Relaxed point defects in Cu2MgSiTeSe3 (Pmn21)

Each is one defect in a periodic cell, named by the atoms that it adds and removes. Nearby atoms may have rearranged, and its site needn't be the most stable one. Unless it was free, the lattice is the bulk crystal's, which may come from another functional.

Cu in place of one Te atom (Cu13Mg6Se18Si6Te5, charge -2, atomic moments summing to 0.5 μB), loosely relaxed in r2SCAN+rVV10:
48
Lattice="0 6.8049 -6.6779 8.1007 0 -6.6779 -8.1007 -6.8049 -6.6779" pbc="T T T"
Se 0.027 -1.062 -17.546
Si 0.033 1.144 -16.818
Cu -0.046 1.809 -14.752
Te 0.073 -5.499 -14.34
Se -2.024 -2.164 -14.187
Se 1.955 -2.172 -14.17
Se 5.997 4.401 -14.179
Se -3.808 1.081 -14.04
Se 3.8 1.054 -13.966
Si -3.963 -1.138 -13.454
Cu -2.08 -4.465 -13.421
Mg -0.051 -0.364 -13.38
Cu -1.343 2.396 -12.921
Cu 1.125 2.472 -12.87
Se 1.892 -4.553 -11.073
Se -1.848 -4.519 -11.034
Te 4.055 5.452 -10.966
Te 4.029 -1.4 -10.938
Te -4.009 -1.348 -10.919
Se 6.278 2.342 -10.88
Se 0.013 -1.049 -10.792
Se -1.885 2.265 -10.628
Se 1.816 2.287 -10.633
Mg -3.947 -5.574 -9.954
Cu 1.864 -2.393 -9.968
Mg 4.116 1.183 -10.009
Cu -1.839 -2.353 -9.947
Cu -6.176 -2.223 -9.906
Si -0.025 1.062 -9.92
Mg -4.174 1.215 -9.865
Cu 1.929 4.592 -9.885
Cu 6.224 4.606 -9.919
Se -2.36 -2.504 -7.57
Se 2.195 -2.538 -7.567
Se 2.292 4.447 -7.517
Te -0.036 1.031 -7.42
Se 4.101 1.036 -7.44
Cu -5.831 -4.512 -6.802
Si -4.17 -1.197 -6.809
Si 4.078 -1.233 -6.846
Mg -0.071 -1.75 -6.675
Mg 0.076 5.532 -6.719
Cu -2.225 2.117 -6.624
Cu 2.111 2.163 -6.595
Se 1.911 2.31 -4.184
Se 0.015 -1.073 -4.11
Si 0.038 1.144 -3.486
Cu -1.882 -2.228 -3.208

Cu in place of one Te atom (Cu13Mg6Se18Si6Te5, charge -4, atomic moments summing to 0.6 μB), loosely relaxed in r2SCAN+rVV10:
48
Lattice="0 6.8049 -6.6779 8.1007 0 -6.6779 -8.1007 -6.8049 -6.6779" pbc="T T T"
Se 0.03 -0.977 -17.452
Si 0.019 1.264 -16.656
Cu -0.024 2.018 -14.581
Te 0.072 -5.485 -14.334
Se -1.986 -2.062 -14.184
Se 1.992 -2.14 -14.155
Se 6.064 4.498 -14.177
Se -3.917 1.047 -14.083
Se 3.795 1.102 -13.94
Cu -1.991 -4.315 -13.401
Si -3.966 -1.143 -13.419
Mg -0.008 -0.292 -13.386
Cu -1.758 1.82 -13.004
Cu 1.685 1.84 -12.943
Se 1.885 -4.562 -11.102
Te 4.041 5.431 -11.067
Se -1.869 -4.515 -11.028
Te 4.048 -1.358 -10.891
Te -3.983 -1.302 -10.867
Se 6.272 2.386 -10.879
Se 0.001 -1.075 -10.772
Se -1.901 2.25 -10.674
Se 1.791 2.292 -10.634
Mg -3.957 -5.657 -10.023
Cu 1.902 -2.399 -10.012
Cu -1.84 -2.385 -9.882
Cu -6.166 -2.191 -9.889
Si -0.042 1.047 -9.949
Mg 4.092 1.239 -9.949
Cu 1.964 4.616 -9.89
Cu 6.191 4.67 -9.922
Mg -4.197 1.304 -9.828
Se 1.66 -2.969 -7.691
Se -2.092 -2.836 -7.531
Se 2.27 4.495 -7.497
Te -0.048 1.128 -7.433
Se 4.214 1.253 -7.423
Si 3.921 -1.17 -7.106
Si -4.02 -1.24 -6.851
Cu -5.86 -4.464 -6.808
Mg -0.093 -1.548 -6.689
Cu -2.257 2.237 -6.637
Cu 2.151 2.193 -6.609
Mg 0.074 5.578 -6.616
Se 1.902 2.331 -4.184
Se 0.03 -1.048 -4.114
Si 0.018 1.17 -3.482
Cu -1.862 -2.241 -3.209

Cu in place of one Mg atom (Cu13Mg5Se18Si6Te6, charge -1), relaxed in r2SCAN+rVV10:
48
Lattice="0 6.8049 -6.6779 8.1007 0 -6.6779 -8.1007 -6.8049 -6.6779" pbc="T T T"
Se 0.024 -1.025 -17.453
Si 0.01 1.171 -16.771
Te -0.002 -5.501 -14.275
Te -0.002 1.224 -14.258
Se -2.051 -2.266 -14.151
Se 2.049 -2.266 -14.154
Se 5.903 4.446 -14.209
Se -4.076 1.027 -14.072
Se 4.032 1.02 -14.088
Si -3.973 -1.192 -13.457
Cu -2.132 -4.512 -13.269
Cu -0.004 -1.151 -13.314
Cu -2.118 2.198 -13.273
Cu 2.098 2.228 -13.284
Se -1.837 -4.455 -10.872
Se 1.854 -4.459 -10.863
Te -4.035 -1.342 -10.931
Te 4.048 -1.324 -10.944
Se 0.011 -1.031 -10.876
Se -1.849 2.337 -10.876
Se 1.844 2.332 -10.878
Se 6.261 2.358 -10.867
Te 4.074 5.484 -10.932
Si 0 1.124 -10.143
Mg -4.022 -5.537 -9.966
Mg -4.048 1.246 -9.991
Mg 4.053 1.258 -9.997
Cu -6.168 -2.228 -9.87
Cu -1.845 -2.203 -9.92
Cu 1.887 -2.202 -9.933
Cu 1.938 4.565 -9.925
Cu 6.223 4.589 -9.866
Te 0.003 1.294 -7.609
Se -2.252 -2.376 -7.545
Se 2.191 -2.336 -7.54
Se 2.252 4.451 -7.54
Se 4.067 1.042 -7.41
Si -4.128 -1.201 -6.795
Si 4.051 -1.172 -6.78
Mg -0.046 -1.296 -6.67
Mg 0.032 5.527 -6.665
Cu -5.979 -4.516 -6.589
Cu -2.143 2.205 -6.574
Cu 2.132 2.221 -6.577
Se 1.857 2.341 -4.18
Se 0.016 -1.034 -4.082
Si 0.008 1.171 -3.432
Cu -1.901 -2.233 -3.244

Cu in place of one Si atom (Cu13Mg6Se18Si5Te6, charge -3), loosely relaxed in r2SCAN+rVV10:
48
Lattice="0 6.8049 -6.6779 8.1007 0 -6.6779 -8.1007 -6.8049 -6.6779" pbc="T T T"
Se 0.027 -1.134 -17.433
Cu 0.015 1.147 -16.843
Te -0.009 1.376 -14.295
Te -0.005 -5.47 -14.246
Se -2.197 -2.305 -14.219
Se 5.91 4.47 -14.204
Se -4.062 1.035 -14.114
Se 4.016 1.052 -14.09
Si -4.041 -1.148 -13.443
Mg -0.003 -1.108 -13.316
Cu -2.198 -4.513 -13.227
Cu -2.113 2.166 -13.191
Cu 2.07 2.199 -13.191
Te 4.082 -1.263 -10.952
Se -1.918 -4.443 -10.901
Se 1.894 -4.408 -10.915
Te -4.049 -1.221 -10.931
Se 6.267 2.31 -10.877
Te 4.076 5.463 -10.93
Se -1.861 2.341 -10.81
Se 1.86 2.346 -10.797
Se 0.012 -1.062 -10.705
Si -0.004 1.145 -10.1
Mg -3.942 -5.528 -10.012
Cu -6.155 -2.282 -9.998
Mg 4.08 1.281 -9.993
Mg -4.154 1.373 -10.017
Cu -1.95 -2.269 -9.949
Cu 1.983 -2.256 -9.946
Cu 1.937 4.593 -9.905
Cu 6.241 4.559 -9.924
Se -5.915 -2.277 -7.578
Te -0.005 1.251 -7.564
Se -2.24 -2.403 -7.536
Se 2.225 -2.378 -7.537
Se 2.201 4.475 -7.518
Se 4.045 1.02 -7.437
Si -4.057 -1.161 -6.802
Si 4.044 -1.179 -6.771
Mg -0.018 -1.38 -6.673
Cu -5.922 -4.488 -6.57
Cu -2.151 2.219 -6.585
Cu 2.126 2.222 -6.584
Mg 0.005 5.546 -6.525
Se 1.89 2.249 -4.186
Se 0.014 -1.05 -4.086
Si 0.02 1.156 -3.403
Cu -1.901 -2.224 -3.233

Cu in place of one Si atom (Cu13Mg6Se18Si5Te6, charge -2, atomic moments summing to 0.8 μB), loosely relaxed in r2SCAN+rVV10:
48
Lattice="0 6.8049 -6.6779 8.1007 0 -6.6779 -8.1007 -6.8049 -6.6779" pbc="T T T"
Se 0.029 -1.131 -17.44
Cu 0.011 1.139 -16.833
Te -0.003 -5.473 -14.258
Te -0.004 1.377 -14.287
Se -2.196 -2.307 -14.214
Se 5.913 4.463 -14.207
Se -4.048 1.046 -14.106
Se 4.011 1.051 -14.082
Si -4.045 -1.151 -13.447
Mg -0.004 -1.117 -13.315
Cu -2.19 -4.532 -13.238
Cu -2.113 2.185 -13.185
Cu 2.081 2.207 -13.183
Se -1.881 -4.415 -10.92
Se 1.864 -4.39 -10.919
Te 4.077 -1.284 -10.95
Te -4.069 -1.234 -10.929
Se 6.273 2.305 -10.876
Te 4.086 5.46 -10.934
Se -1.876 2.345 -10.808
Se 1.849 2.35 -10.798
Se 0.001 -1.038 -10.709
Si -0.016 1.161 -10.085
Mg -3.918 -5.533 -10.015
Cu -6.169 -2.293 -9.976
Cu -1.952 -2.253 -9.96
Cu 1.964 -2.239 -9.953
Mg 4.073 1.273 -9.996
Mg -4.169 1.36 -10.001
Cu 1.944 4.595 -9.905
Cu 6.245 4.552 -9.918
Se -5.919 -2.292 -7.56
Te -0.006 1.257 -7.559
Se -2.238 -2.391 -7.544
Se 2.226 -2.375 -7.542
Se 2.203 4.473 -7.521
Se 4.044 1.02 -7.435
Si -4.059 -1.166 -6.798
Si 4.054 -1.184 -6.775
Mg -0.013 -1.372 -6.672
Cu -5.938 -4.516 -6.572
Cu -2.152 2.217 -6.583
Cu 2.126 2.223 -6.584
Mg 0.005 5.539 -6.548
Se 1.906 2.25 -4.185
Se 0.021 -1.053 -4.086
Si 0.03 1.153 -3.417
Cu -1.893 -2.219 -3.233

Mg in place of one Se atom (Cu12Mg7Se17Si6Te6, charge +2), relaxed in r2SCAN+rVV10:
48
Lattice="0 6.8049 -6.6779 8.1007 0 -6.6779 -8.1007 -6.8049 -6.6779" pbc="T T T"
Se -0.111 -0.901 -17.35
Si 0.063 1.413 -16.992
Te 0.022 1.526 -14.429
Te -0.156 -5.568 -14.263
Se -2.3 -2.332 -14.187
Se 2.007 -2.274 -14.113
Se 3.926 0.966 -14.054
Se 5.863 4.423 -14.146
Se -3.99 1.036 -14.048
Mg -0.239 -0.992 -13.481
Si -4.147 -1.192 -13.404
Cu -2.239 -4.537 -13.227
Cu -2.09 2.254 -13.241
Cu 2.082 2.273 -13.231
Mg 1.789 -3.789 -11.657
Se -1.986 -4.392 -10.875
Te 3.965 -1.729 -10.911
Te -4.286 -1.119 -10.886
Se 2.053 2.344 -10.86
Se 6.194 2.313 -10.88
Se -1.709 2.356 -10.892
Te 4.003 5.502 -10.915
Se -0.139 -0.966 -10.839
Si 0.179 1.261 -10.186
Mg -4.087 -5.547 -9.972
Cu -2.137 -2.175 -9.976
Mg 4.128 1.019 -9.986
Cu -6.352 -2.228 -9.886
Cu 1.88 4.588 -9.905
Cu 6.118 4.563 -9.891
Cu 1.759 -1.74 -9.709
Mg -2.602 0.489 -9.337
Se -2.286 -2.328 -7.557
Te -0.028 1.295 -7.642
Cu -5.972 -4.618 -7.506
Se 2.19 -2.309 -7.489
Se 2.122 4.468 -7.516
Se 3.984 1.033 -7.422
Si -4.124 -1.202 -6.724
Si 4.047 -1.145 -6.732
Mg -0.038 -1.293 -6.622
Cu -2.227 2.149 -6.593
Cu 2.098 2.248 -6.53
Mg -0.051 5.473 -6.511
Se -0.054 -1.051 -4.062
Se 1.783 2.347 -4.141
Si -0.072 1.154 -3.442
Cu -1.877 -2.269 -3.133

Mg in place of one Se atom (Cu12Mg7Se17Si6Te6, charge -2), loosely relaxed in r2SCAN+rVV10:
48
Lattice="0 6.8049 -6.6779 8.1007 0 -6.6779 -8.1007 -6.8049 -6.6779" pbc="T T T"
Se 0.157 -1.229 -17.551
Si 0.058 0.962 -16.653
Te 0.025 -5.499 -14.2
Se -2.044 -2.298 -14.181
Se 5.8 4.417 -14.165
Se -4.012 1.013 -14.093
Se 4.041 1.07 -14.091
Te 0.003 1.057 -13.737
Si -3.909 -1.181 -13.411
Cu -2.165 2.409 -13.413
Cu -2.18 -4.557 -13.337
Cu 2.158 2.385 -13.281
Mg 0.052 -1.514 -12.517
Si -0.131 1.288 -11.118
Se -1.87 -4.764 -10.97
Te 3.664 -1.276 -10.953
Se -2.045 2.654 -10.982
Se 1.958 -4.704 -10.928
Te -3.667 -1.414 -10.887
Se 1.848 2.568 -10.859
Te 4.053 5.427 -10.937
Se 6.187 2.34 -10.759
Cu -1.25 -2.575 -10.307
Cu 1.272 -2.499 -10.254
Mg -4.038 -5.631 -9.968
Mg -3.927 1.228 -10.004
Mg 3.915 1.306 -10.008
Cu -5.946 -2.195 -9.932
Cu 6.292 4.628 -9.899
Cu 1.892 4.715 -9.792
Mg -0.11 -0.545 -9.403
Se -2.081 -2.164 -7.639
Se 2.049 -2.23 -7.639
Se -5.906 -2.3 -7.533
Te 0.019 1.438 -7.516
Se 4.016 1.019 -7.43
Se 2.322 4.456 -7.441
Si 3.964 -1.182 -6.789
Si -4.062 -1.148 -6.793
Mg 0.005 5.449 -6.722
Cu -5.902 -4.537 -6.623
Cu -2.149 2.168 -6.456
Cu 2.169 2.201 -6.456
Mg 0.004 -1.057 -6.37
Se 1.892 2.309 -4.091
Se -0.137 -0.997 -3.855
Si -0.019 1.237 -3.341
Cu -2.242 -2.043 -3.168

Mg in place of one Se atom (Cu12Mg7Se17Si6Te6, charge -4), loosely relaxed in r2SCAN+rVV10:
48
Lattice="0 6.8049 -6.6779 8.1007 0 -6.6779 -8.1007 -6.8049 -6.6779" pbc="T T T"
Se 2.177 1.895 -17.61
Se 0.209 -1.072 -17.268
Si 0.047 1.283 -16.564
Te 0.061 -5.377 -14.258
Se -2.236 -2.3 -14.281
Se -3.994 1.074 -14.103
Se 5.821 4.553 -14.051
Se 3.891 1.21 -14.016
Cu -2.26 -4.581 -13.579
Te 0.02 0.894 -13.595
Si -4.046 -1.128 -13.417
Cu -2.031 2.401 -13.425
Cu 2.02 2.458 -13.181
Mg 0.006 -1.763 -12.764
Se -1.955 -4.95 -11.236
Te -3.601 -1.467 -10.954
Se -1.95 2.602 -10.966
Cu 1.569 -2.633 -10.945
Si -0.086 1.078 -10.93
Te 3.994 5.505 -10.863
Se 6.172 2.385 -10.793
Se 1.799 2.542 -10.752
Te 3.636 -1.192 -10.666
Cu -0.716 -3.06 -10.478
Mg -4.068 -5.486 -9.963
Cu 6.271 4.688 -9.975
Mg -3.748 1.121 -9.867
Mg 3.914 1.399 -9.922
Cu -5.824 -2.114 -9.834
Cu 1.806 4.747 -9.811
Mg 0.331 -0.987 -9.319
Se -1.647 -2.621 -8.303
Te -0.108 1.317 -7.574
Se -5.597 -2.198 -7.447
Se 1.958 -2.14 -7.4
Se 3.848 1.069 -7.38
Se 2.103 4.576 -7.417
Si 3.871 -1.143 -6.718
Cu -5.858 -4.389 -6.581
Si -3.754 -0.962 -6.504
Cu -2.22 2.224 -6.511
Cu 1.942 2.304 -6.5
Mg -1.042 -1.036 -6.424
Mg -0.09 5.682 -6.43
Se 1.835 2.409 -4.117
Se -0.192 -0.966 -3.949
Si -0.036 1.251 -3.402
Cu -2.218 -2.091 -3.087

Mg in place of one Se atom (Cu12Mg7Se17Si6Te6, charge +1, atomic moments summing to 0.4 μB), loosely relaxed in r2SCAN+rVV10:
48
Lattice="0 6.8049 -6.6779 8.1007 0 -6.6779 -8.1007 -6.8049 -6.6779" pbc="T T T"
Se -0.186 -1.062 -17.342
Si 0.02 1.253 -16.969
Te -0.017 1.431 -14.402
Te -0.13 -5.536 -14.25
Se -2.29 -2.349 -14.163
Se 2.078 -2.252 -14.16
Se 5.859 4.446 -14.16
Se -3.974 1.038 -14.088
Se 3.922 1.013 -14.093
Si -4.127 -1.174 -13.422
Mg -0.17 -1.085 -13.4
Cu 2.046 2.286 -13.257
Cu -2.234 -4.552 -13.169
Cu -2.096 2.274 -13.24
Mg 1.813 -4 -11.504
Te 4.035 -1.451 -10.906
Te -4.294 -1.075 -10.913
Se 6.207 2.304 -10.903
Se -1.746 2.436 -10.891
Se 1.999 2.369 -10.878
Te 3.991 5.476 -10.931
Se -1.997 -4.4 -10.826
Se -0.094 -0.965 -10.778
Si 0.124 1.285 -10.201
Mg -4.096 -5.56 -10.004
Cu -2.135 -2.14 -9.984
Mg 4.105 1.15 -9.96
Cu -6.333 -2.221 -9.906
Cu 1.812 -1.98 -9.851
Cu 6.062 4.484 -9.863
Cu 1.877 4.59 -9.886
Mg -2.63 0.539 -9.389
Te -0.03 1.315 -7.653
Se -2.277 -2.301 -7.561
Se 2.172 -2.325 -7.553
Se 2.123 4.486 -7.502
Cu -5.942 -4.583 -7.396
Se 3.989 1.033 -7.394
Si 4.011 -1.166 -6.753
Si -4.104 -1.153 -6.721
Mg -0.023 -1.281 -6.645
Cu -2.225 2.168 -6.617
Cu 2.094 2.254 -6.542
Mg -0.064 5.492 -6.518
Se 1.794 2.347 -4.156
Se -0.025 -1.032 -4.07
Si -0.058 1.166 -3.441
Cu -1.882 -2.194 -3.14

Mg in place of one Se atom (Cu12Mg7Se17Si6Te6, charge -1, atomic moments summing to 0.5 μB), loosely relaxed in r2SCAN+rVV10:
48
Lattice="0 6.8049 -6.6779 8.1007 0 -6.6779 -8.1007 -6.8049 -6.6779" pbc="T T T"
Se 0.169 -1.234 -17.47
Si 0.065 0.96 -16.795
Te 0.039 -5.509 -14.192
Te 0.028 1.084 -14.191
Se -2.039 -2.294 -14.13
Se 5.802 4.419 -14.145
Se -3.964 1.02 -14.007
Se 4.034 1.05 -14.047
Si -3.925 -1.195 -13.383
Cu -2.145 -4.563 -13.303
Cu -2 2.357 -13.312
Cu 2.077 2.355 -13.328
Mg 0.078 -1.341 -12.574
Si -0.162 1.34 -11.286
Se -1.852 -4.78 -10.911
Se 1.931 -4.681 -10.872
Te -3.678 -1.478 -10.859
Te 3.677 -1.27 -10.901
Se -2.08 2.627 -10.915
Se 1.798 2.579 -10.928
Te 4.061 5.437 -10.918
Se 6.185 2.345 -10.756
Cu -1.204 -2.553 -10.449
Cu 1.304 -2.42 -10.302
Mg 3.885 1.338 -9.998
Mg -4.08 -5.642 -9.884
Cu -5.937 -2.257 -9.851
Mg -3.954 1.145 -9.948
Cu 6.27 4.608 -9.851
Cu 1.898 4.717 -9.796
Mg -0.152 -0.513 -9.48
Se -2.103 -2.189 -7.578
Se 2.059 -2.211 -7.631
Te -0.001 1.436 -7.581
Se -5.906 -2.32 -7.459
Se 4.035 1.04 -7.409
Se 2.303 4.451 -7.436
Si 3.965 -1.168 -6.777
Si -4.049 -1.164 -6.74
Mg -0.007 5.453 -6.689
Cu -5.897 -4.578 -6.583
Cu -2.14 2.165 -6.457
Cu 2.143 2.181 -6.485
Mg 0 -1.034 -6.392
Se 1.872 2.298 -4.105
Se -0.131 -0.999 -3.866
Si -0.033 1.226 -3.336
Cu -2.21 -2.031 -3.145

Mg in place of one Se atom (Cu12Mg7Se17Si6Te6, charge -3, atomic moments summing to 0.5 μB), loosely relaxed in r2SCAN+rVV10:
48
Lattice="0 6.8049 -6.6779 8.1007 0 -6.6779 -8.1007 -6.8049 -6.6779" pbc="T T T"
Se 2.037 1.926 -17.463
Se 0.227 -1.259 -17.334
Si 0.063 0.957 -16.651
Te 0.089 -5.418 -14.215
Se -2.197 -2.303 -14.245
Se 5.822 4.496 -14.06
Te 0.031 1.026 -14.002
Se -4.01 1.084 -14.02
Se 3.908 1.186 -14.012
Cu -2.003 2.46 -13.474
Cu -2.15 -4.561 -13.427
Si -4.032 -1.146 -13.414
Cu 2.017 2.451 -13.259
Mg -0.116 -1.429 -12.737
Cu 1.429 -2.628 -11.153
Se -1.802 -4.892 -11.04
Se -2.006 2.593 -11.016
Te -3.606 -1.5 -10.932
Si -0.1 1.144 -10.927
Se 6.162 2.323 -10.793
Se 1.799 2.563 -10.844
Te 4.038 5.536 -10.84
Cu -0.913 -2.723 -10.558
Te 3.525 -1.216 -10.603
Mg -4.04 -5.485 -9.885
Mg -3.781 1.092 -9.861
Mg 3.875 1.386 -9.893
Cu 6.248 4.603 -9.944
Cu 1.817 4.748 -9.858
Cu -5.788 -2.271 -9.771
Mg 0.5 -1.014 -9.296
Se -1.665 -2.471 -8.27
Te -0.045 1.369 -7.699
Se 2.154 4.535 -7.461
Se -5.648 -2.212 -7.378
Se 1.99 -2.089 -7.332
Se 3.968 1.095 -7.329
Si 3.926 -1.13 -6.695
Cu -5.883 -4.391 -6.464
Cu -2.156 2.132 -6.515
Cu 2.003 2.267 -6.53
Mg -0.059 5.59 -6.538
Si -3.799 -0.98 -6.441
Mg -1.109 -0.865 -6.408
Se 1.84 2.325 -4.134
Se -0.222 -0.988 -3.948
Si -0.046 1.21 -3.361
Cu -2.27 -2.114 -3.101

Mg in place of one Te atom (Cu12Mg7Se18Si6Te5, charge +2), relaxed in r2SCAN+rVV10:
48
Lattice="0 6.8049 -6.6779 8.1007 0 -6.6779 -8.1007 -6.8049 -6.6779" pbc="T T T"
Se 0.016 -0.959 -17.314
Si 0.009 1.228 -16.591
Te 0.001 -5.557 -14.311
Se 3.919 0.928 -14.259
Se -2.187 -2.372 -14.249
Se -3.977 0.966 -14.166
Se 5.834 4.457 -14.229
Mg 0.174 1.99 -14.038
Si -4.023 -1.25 -13.45
Cu -2.176 -4.623 -13.34
Cu -2.404 2.382 -13.21
Cu 2.628 2.41 -13.04
Mg -0.043 -2.775 -12.735
Se 1.822 -4.473 -10.952
Se -1.714 2.409 -10.973
Se -1.798 -4.445 -10.929
Te -4.03 -1.293 -10.944
Te 4.065 -1.326 -10.946
Se 6.256 2.367 -10.944
Te 4.07 5.494 -10.934
Se 0.052 -1.031 -10.774
Se 1.916 2.368 -10.814
Si 0.053 1.144 -10.153
Mg -3.986 1.333 -10.176
Mg -4.055 -5.494 -10.078
Cu -6.168 -2.209 -9.956
Cu -1.871 -2.223 -9.979
Mg 4.14 1.256 -9.969
Cu 1.94 -2.288 -9.938
Cu 1.942 4.624 -9.894
Cu 6.229 4.578 -9.948
Te -0.12 1.457 -7.66
Se -5.951 -2.355 -7.565
Se -2.142 -2.308 -7.584
Se 2.066 -2.364 -7.538
Se 2.167 4.503 -7.522
Se 3.947 1.014 -7.404
Si -4.108 -1.264 -6.778
Si 4.003 -1.183 -6.761
Cu -5.912 -4.604 -6.704
Mg -0.037 -1.055 -6.627
Cu -2.399 2.21 -6.636
Cu 2.05 2.26 -6.611
Mg -0.047 5.501 -6.52
Se 1.84 2.382 -4.225
Se 0.032 -0.999 -4.072
Si 0.006 1.211 -3.494
Cu -1.882 -2.192 -3.24

Mg in place of one Te atom (Cu12Mg7Se18Si6Te5, charge -2), loosely relaxed in r2SCAN+rVV10:
48
Lattice="0 6.8049 -6.6779 8.1007 0 -6.6779 -8.1007 -6.8049 -6.6779" pbc="T T T"
Se 0.057 -1.194 -17.615
Si 0.279 0.917 -16.767
Te 0.152 -5.481 -14.299
Se 2.025 -2.173 -14.174
Se -1.932 -2.126 -14.212
Se 6.065 4.484 -14.194
Se -3.774 1.097 -14.091
Se 3.792 1.092 -13.905
Si -3.88 -1.132 -13.471
Mg 0.029 -0.478 -13.411
Cu -1.899 -4.334 -13.288
Cu -1.652 1.475 -12.867
Cu 0.706 2.008 -12.84
Se 2.004 -4.639 -11.075
Te 4.091 5.433 -11.098
Se -1.712 -4.535 -10.867
Te -3.977 -1.346 -10.938
Se 6.297 2.332 -10.891
Te 3.968 -1.371 -10.806
Se 0.015 -1.063 -10.761
Se 1.824 2.283 -10.74
Se -1.882 2.273 -10.634
Mg -3.921 -5.671 -10.062
Si 0.014 1.087 -9.973
Cu 2.014 4.583 -9.962
Cu 1.79 -2.506 -9.941
Cu -6.13 -2.25 -9.917
Cu -1.862 -2.303 -9.872
Mg 4.12 1.266 -9.905
Cu 6.193 4.581 -9.945
Mg -4.075 1.192 -9.787
Mg -0.638 -4.348 -8.271
Se 1.448 -2.951 -7.585
Se 2.407 4.484 -7.582
Se -2.326 -2.269 -7.473
Te 0.038 1.288 -7.461
Se 4.315 1.234 -7.367
Si 3.989 -1.155 -7.1
Cu -5.768 -4.5 -6.791
Mg 0.163 5.504 -6.805
Si -4.187 -1.123 -6.689
Cu -2.234 2.22 -6.658
Mg -0.109 -1.299 -6.601
Cu 2.259 2.219 -6.594
Se 1.946 2.295 -4.178
Se 0.045 -1.044 -4.045
Si 0.052 1.173 -3.449
Cu -1.887 -2.205 -3.217

Mg in place of one Te atom (Cu12Mg7Se18Si6Te5, charge -4), loosely relaxed in r2SCAN+rVV10:
48
Lattice="0 6.8049 -6.6779 8.1007 0 -6.6779 -8.1007 -6.8049 -6.6779" pbc="T T T"
Se 0.065 -1.231 -17.642
Si 0.12 0.933 -16.915
Mg -0.07 2.436 -14.948
Te 0.15 -5.474 -14.341
Se 2.018 -2.1 -14.175
Se -1.9 -2.041 -14.183
Se 5.973 4.53 -14.204
Se -3.785 1.037 -14.003
Se 3.365 1.323 -13.848
Cu -1.896 -4.279 -13.403
Si -3.905 -1.161 -13.389
Mg 0.092 -0.429 -13.288
Cu -1.339 1.777 -12.91
Cu 1.165 1.93 -12.849
Se 1.939 -4.627 -11.114
Se -1.78 -4.624 -11.041
Te 4.016 -1.378 -11.011
Te 4.075 5.464 -11.033
Se 6.247 2.33 -10.897
Te -3.914 -1.379 -10.823
Se 0.021 -1.108 -10.671
Se -1.932 2.213 -10.629
Se 1.759 2.286 -10.56
Mg 4.076 1.148 -9.951
Mg -3.928 -5.656 -9.933
Cu 1.923 -2.475 -9.919
Cu -6.113 -2.268 -9.886
Si -0.072 1.044 -9.897
Cu 1.98 4.631 -9.894
Cu 6.194 4.591 -9.918
Cu -1.767 -2.514 -9.816
Mg -4.182 1.215 -9.689
Se -2.086 -2.986 -7.467
Se 1.713 -2.71 -7.515
Se 2.342 4.484 -7.509
Te -0.179 1.224 -7.382
Se 4.253 1.385 -7.427
Si 3.919 -1 -7.062
Si -3.989 -0.928 -7.058
Cu -5.75 -4.428 -6.842
Mg 0.075 5.521 -6.836
Mg -0.262 -1.449 -6.674
Cu -2.52 2.265 -6.699
Cu 2.109 2.184 -6.61
Se 1.928 2.272 -4.185
Se 0.014 -1.07 -4.081
Si 0.017 1.153 -3.486
Cu -1.933 -2.226 -3.238

Mg in place of one Te atom (Cu12Mg7Se18Si6Te5, charge +1, atomic moments summing to 0.5 μB), relaxed in r2SCAN+rVV10:
48
Lattice="0 6.8049 -6.6779 8.1007 0 -6.6779 -8.1007 -6.8049 -6.6779" pbc="T T T"
Se 0.009 -1.012 -17.49
Si -0.003 1.133 -16.647
Te 0.058 -5.535 -14.332
Se -2.098 -2.278 -14.229
Se 2.099 -2.265 -14.242
Se -3.897 1.019 -14.157
Se 3.908 1.035 -14.165
Se 5.863 4.467 -14.234
Mg -0.011 1.223 -13.975
Cu -2.099 -4.567 -13.364
Si -3.98 -1.199 -13.45
Cu -2.302 2.407 -13.126
Cu 2.276 2.362 -13.096
Mg 0.002 -2.824 -12.641
Se 1.792 -4.462 -10.97
Te 4.041 -1.311 -10.96
Se -1.803 -4.436 -10.935
Te -4.028 -1.265 -10.939
Se 6.234 2.375 -10.917
Te 4.072 5.515 -10.944
Se 0.033 -0.964 -10.785
Se -1.821 2.431 -10.832
Se 1.871 2.394 -10.785
Mg -4.05 -5.48 -10.077
Si 0.009 1.206 -10.099
Mg -4.061 1.348 -10.073
Cu 1.913 -2.257 -9.957
Cu -6.185 -2.178 -9.964
Cu -1.863 -2.206 -9.982
Mg 4.087 1.261 -9.981
Cu 6.238 4.602 -9.947
Cu 1.937 4.652 -9.915
Se -2.222 -2.305 -7.585
Se 2.149 -2.337 -7.555
Te -0.055 1.373 -7.592
Se 2.247 4.5 -7.55
Se 4.03 1.044 -7.411
Cu -5.843 -4.551 -6.75
Si -4.122 -1.186 -6.792
Si 4.031 -1.166 -6.779
Mg -0.033 -1.221 -6.66
Mg -0.002 5.482 -6.662
Cu -2.271 2.224 -6.624
Cu 2.114 2.265 -6.614
Se 1.846 2.4 -4.231
Se 0.025 -0.982 -4.093
Si 0.002 1.23 -3.51
Cu -1.888 -2.127 -3.234
